Relaxed surfaces of ScAu2In (P4/mmm)

Miller indices refer to the conventional cell with roughly a = 3.4 Å, c = 6.6 Å. A slab's termination, or an adsorbate's site, needn't be the most stable one. Unless it was free, the lattice is the bulk crystal's, which may come from another functional.

A (001) slab (8 Au, 4 In and 4 Sc atoms), relaxed in RPBE:
16
Lattice="4.9918 0 0 0 4.9918 0 0 0 28.3905" pbc="T T F"
In 0 0 7.598
Au 2.496 0 9.232
Au 0 2.496 9.232
Sc 0 0 10.826
Sc 2.496 2.496 10.758
Au 2.496 0 12.332
Au 0 2.496 12.332
In 0 0 14.206
In 2.496 2.496 14.184
Au 2.496 0 16.059
Au 0 2.496 16.059
Sc 0 0 17.632
Sc 2.496 2.496 17.565
Au 2.496 0 19.158
Au 0 2.496 19.158
In 2.496 2.496 20.793

A (001) slab with H added as an adsorbate (16 Au, 1 H, 8 In and 8 Sc atoms), relaxed in RPBE with the first 18 atoms held:
33
Lattice="4.9918 4.9918 0 -4.9918 4.9918 0 0 0 28.3905" pbc="T T F"
In 0 0 6.348
In 0 4.992 6.348
Au 0 2.496 7.982
Au -2.496 4.992 7.982
Au 2.496 4.992 7.982
Au 0 7.488 7.982
Sc -2.496 2.496 9.508
Sc 2.496 2.496 9.508
Sc 0 0 9.576
Sc 0 4.992 9.576
Au 0 2.496 11.082
Au -2.496 4.992 11.082
Au 2.496 4.992 11.082
Au 0 7.488 11.082
In -2.496 2.496 12.934
In 2.496 2.496 12.934
In 0 0 12.956
In 0 4.992 12.956
Au -0.013 2.526 14.821
Au -2.466 4.978 14.821
Au 2.478 5.019 14.821
Au 0.027 7.47 14.821
Sc 0.006 0.006 16.341
Sc 2.502 2.502 16.3
Sc -2.49 2.502 16.39
Sc 0.006 4.998 16.419
Au 0.026 2.465 17.894
Au -2.527 5.018 17.894
Au 2.539 4.977 17.894
Au -0.014 7.53 17.894
In -2.491 2.501 19.43
In 2.502 2.502 19.542
H -2.493 2.499 21.175

A (001) slab with H added as an adsorbate (16 Au, 1 H, 8 In and 8 Sc atoms), relaxed in RPBE with the first 18 atoms held:
33
Lattice="4.9918 4.9918 0 -4.9918 4.9918 0 0 0 28.3905" pbc="T T F"
In 0 0 6.348
In 0 4.992 6.348
Au 0 2.496 7.982
Au -2.496 4.992 7.982
Au 2.496 4.992 7.982
Au 0 7.488 7.982
Sc -2.496 2.496 9.508
Sc 2.496 2.496 9.508
Sc 0 0 9.576
Sc 0 4.992 9.576
Au 0 2.496 11.082
Au -2.496 4.992 11.082
Au 2.496 4.992 11.082
Au 0 7.488 11.082
In -2.496 2.496 12.934
In 2.496 2.496 12.934
In 0 0 12.956
In 0 4.992 12.956
Au 0.035 2.577 14.827
Au -2.378 5.018 14.828
Au 2.414 4.956 14.827
Au -0.026 7.37 14.828
Sc -4.969 4.969 16.213
Sc -2.488 2.488 16.27
Sc 2.482 2.51 16.393
Sc 0.025 4.966 16.582
Au -0.087 2.272 17.927
Au -2.605 4.986 17.891
Au 2.72 5.079 17.927
Au 0.006 7.596 17.891
H 1.314 3.678 17.987
In -2.544 2.544 19.543
In -2.292 7.284 19.755

A (001) slab with S added as an adsorbate (16 Au, 8 In, 1 S and 8 Sc atoms), relaxed in RPBE with the first 18 atoms held:
33
Lattice="4.9918 4.9918 0 -4.9918 4.9918 0 0 0 28.3905" pbc="T T F"
In 0 0 6.348
In 0 4.992 6.348
Au 0 2.496 7.982
Au -2.496 4.992 7.982
Au 2.496 4.992 7.982
Au 0 7.488 7.982
Sc -2.496 2.496 9.508
Sc 2.496 2.496 9.508
Sc 0 0 9.576
Sc 0 4.992 9.576
Au 0 2.496 11.082
Au -2.496 4.992 11.082
Au 2.496 4.992 11.082
Au 0 7.488 11.082
In -2.496 2.496 12.934
In 2.496 2.496 12.934
In 0 0 12.956
In 0 4.992 12.956
Au 0 7.669 14.828
Au 0 2.299 14.868
Au -2.687 4.997 14.857
Au 2.687 4.997 14.857
Sc 0 4.998 16.097
Sc -2.473 7.487 16.315
Sc 2.473 7.487 16.315
Sc 0 9.963 16.861
Au 0 2.843 17.851
Au -2.143 4.948 17.908
Au 2.143 4.948 17.908
Au 0 7.156 17.907
S 0 0.477 19.23
In -2.538 7.401 19.671
In 2.538 7.401 19.671

A (001) slab with S added as an adsorbate (16 Au, 8 In, 1 S and 8 Sc atoms), relaxed in RPBE with the first 18 atoms held:
33
Lattice="4.9918 4.9918 0 -4.9918 4.9918 0 0 0 28.3905" pbc="T T F"
In 0 0 6.348
In 0 4.992 6.348
Au 0 2.496 7.982
Au -2.496 4.992 7.982
Au 2.496 4.992 7.982
Au 0 7.488 7.982
Sc -2.496 2.496 9.508
Sc 2.496 2.496 9.508
Sc 0 0 9.576
Sc 0 4.992 9.576
Au 0 2.496 11.082
Au -2.496 4.992 11.082
Au 2.496 4.992 11.082
Au 0 7.488 11.082
In -2.496 2.496 12.934
In 2.496 2.496 12.934
In 0 0 12.956
In 0 4.992 12.956
Au 0 2.337 14.841
Au -2.655 4.992 14.841
Au 2.655 4.992 14.841
Au 0 7.647 14.841
Sc 0 4.992 16.143
Sc -2.496 2.496 16.306
Sc 2.496 2.496 16.306
Sc 0 0 16.768
Au 0 2.818 17.898
Au -2.174 4.992 17.898
Au 2.174 4.992 17.898
Au 0 7.166 17.898
S 0 0 19.166
In -2.496 2.496 19.657
In 2.496 2.496 19.657

A (001) slab (16 Au, 8 In and 8 Sc atoms), relaxed in RPBE with the first 18 atoms held:
32
Lattice="4.9918 4.9918 0 -4.9918 4.9918 0 0 0 28.3905" pbc="T T F"
In 0 0 6.348
In 0 4.992 6.348
Au 0 2.496 7.982
Au -2.496 4.992 7.982
Au 2.496 4.992 7.982
Au 0 7.488 7.982
Sc -2.496 2.496 9.508
Sc 2.496 2.496 9.508
Sc 0 0 9.576
Sc 0 4.992 9.576
Au 0 2.496 11.082
Au -2.496 4.992 11.082
Au 2.496 4.992 11.082
Au 0 7.488 11.082
In -2.496 2.496 12.934
In 2.496 2.496 12.934
In 0 0 12.956
In 0 4.992 12.956
Au 0 2.452 14.819
Au -2.536 4.988 14.819
Au 2.536 4.988 14.819
Au 0 7.523 14.819
Sc 0 4.988 16.331
Sc -2.497 7.485 16.315
Sc 2.497 7.485 16.315
Sc 0 9.979 16.467
Au 0 2.557 17.918
Au -2.428 4.99 17.92
Au 2.428 4.99 17.92
Au 0 7.414 17.92
In -2.494 2.494 19.545
In 2.494 2.494 19.545
